Relaxed crystal structures

Sr2CeNb2N6 (I4/mmm), relaxed in HSE06:
{"group": "I4/mmm", "cell": {"a": 3.967, "c": 20.545}, "sites": [["Sr", "4e", 0, 0, 0.1856], ["Ce", "2a", 0, 0, 0], ["Nb", "4e", 0, 0, 0.4023], ["N", "4e", 0, 0, 0.3119], ["N", "8g", 0, 0.5, 0.071]]}
